Relaxed point defects in CuBSSe (Pna21)

Each is one defect in a periodic cell, named by the atoms that it adds and removes. Nearby atoms may have rearranged, and its site needn't be the most stable one. Unless it was free, the lattice is the bulk crystal's, which may come from another functional.

Se in place of one B atom (B15Cu16S16Se17, charge +1), loosely relaxed in r2SCAN:
64
Lattice="-6.0238 -7.1608 5.7582 6.0238 -7.1608 5.7582 -6.0238 7.1608 5.7582" pbc="T T T"
B -0.405 -1.025 2.593
S -0.434 -1.154 4.443
S -3.354 -2.863 4.773
Se 2.303 -6.094 5.045
Se -0.684 -4.608 5.077
Se -3.661 1.054 5.063
Se -3.673 -6.132 5.166
Cu -5.459 4.522 5.531
Cu 0.669 -2.654 5.62
Cu -5.409 -2.578 5.61
Cu -2.353 -0.951 5.599
B -5.699 -6.328 5.733
B 0.321 -6.319 5.67
B -2.671 -4.394 5.698
B 3.328 -4.402 5.687
B -5.661 0.831 5.669
B -2.723 2.838 5.653
S 0.319 -6.439 7.642
S -5.684 0.704 7.635
S -2.668 2.876 7.631
S -5.726 -6.512 7.667
S -2.663 -4.283 7.665
S 3.299 -4.291 7.652
Se -5.321 4.464 7.831
Se 3.607 -8.208 7.864
Se 0.648 -9.728 7.962
Se -2.348 -8.177 7.958
Se -5.304 -2.56 7.956
Se 0.685 -2.477 7.961
Se -2.289 -0.982 7.976
Cu -6.644 -4.577 8.424
Cu -0.556 -4.521 8.444
B -3.351 -9.913 8.536
B 2.649 -9.908 8.54
B -0.34 -7.985 8.549
Cu -3.635 -6.162 8.483
Cu 2.4 -6.168 8.48
B -6.325 -0.848 8.546
Cu -3.611 1.015 8.456
Cu -6.655 2.528 8.493
B -3.313 -2.733 8.554
B -0.323 -0.782 8.738
S -3.298 -10.002 10.518
S -0.289 -7.879 10.522
S -3.32 -2.865 10.519
S -9.414 -2.786 10.513
S -6.344 -0.707 10.52
Se -6.818 -4.322 10.725
S -0.388 -0.74 10.651
Se -3.529 -6.128 10.805
Se -0.649 -4.621 10.794
Se -0.691 -11.752 10.919
Cu -2.364 -8.123 11.346
Cu -2.536 -0.939 11.313
B -2.624 -4.389 11.436
Cu -5.359 -2.508 11.382
Cu -8.412 -0.978 11.371
Se -6.029 -6.505 11.629
S -2.687 -4.293 13.402
Se -2.29 -8.202 13.698
S -5.556 -6.342 13.935
B -3.356 -9.887 14.304
Cu -6.673 -4.494 14.348
Cu -3.388 -6.202 14.358

B in place of one Cu atom (B17Cu15S16Se16, charge +2), loosely relaxed in r2SCAN:
64
Lattice="-6.0238 -7.1608 5.7582 6.0238 -7.1608 5.7582 -6.0238 7.1608 5.7582" pbc="T T T"
Se 0.669 -2.554 2.231
B -0.331 -0.82 2.801
S -3.307 -2.869 4.71
S -0.336 -0.626 4.778
Se -3.7 -6.16 5.078
Se 2.338 -6.145 5.076
Se -0.678 -4.708 5.082
Se -3.639 1.073 5.094
Cu -5.397 -2.601 5.502
B -2.692 -4.447 5.649
Cu 0.588 -2.559 5.575
Cu -2.397 -1.003 5.611
Cu -5.443 4.576 5.64
B -5.702 -6.335 5.675
B 3.345 -4.404 5.683
B -5.673 0.851 5.665
B -2.687 2.857 5.708
B 0.387 -6.389 5.751
S -2.704 -4.274 7.649
S -5.721 -6.431 7.651
S 0.339 -6.428 7.683
S 3.324 -4.298 7.657
S -5.699 0.673 7.655
S -2.697 2.897 7.659
Se 3.693 -8.179 7.944
Se -5.369 -2.607 7.877
Se 0.66 -2.563 7.931
Se -2.367 -8.141 7.953
Se -8.352 -1.023 7.983
Se -2.362 -1.007 7.972
B 2.753 -9.929 8.498
B -0.392 -7.948 8.509
Cu 2.423 -6.166 8.514
Cu -3.651 -6.12 8.487
Cu -6.643 -4.562 8.495
Cu -0.63 -4.556 8.484
B -3.418 -2.713 8.498
B -6.354 -0.933 8.503
B -0.347 -0.85 8.549
Cu -3.635 1.022 8.478
Cu -6.599 2.549 8.501
B -3.352 -9.878 8.573
S -3.337 -10.007 10.544
S -0.283 -7.875 10.476
S -9.396 -2.817 10.533
S -0.341 -0.731 10.528
S -3.517 -2.837 10.618
S -6.238 -0.943 10.614
Se -0.675 -11.761 10.818
Se -3.643 -6.167 10.844
Se -0.712 -4.562 10.831
Se -6.583 -4.416 10.84
B -5.357 -2.614 11.347
Cu -2.422 -0.995 11.347
Cu -2.323 -8.188 11.387
Cu -8.394 -0.984 11.361
B -5.595 -6.3 11.464
B -2.705 -4.446 11.489
S -5.707 -6.435 13.415
S -2.659 -4.341 13.426
Se -5.347 -2.578 13.521
Cu -6.646 -4.572 14.237
B -3.371 -9.905 14.307
Cu -3.638 -6.178 14.254
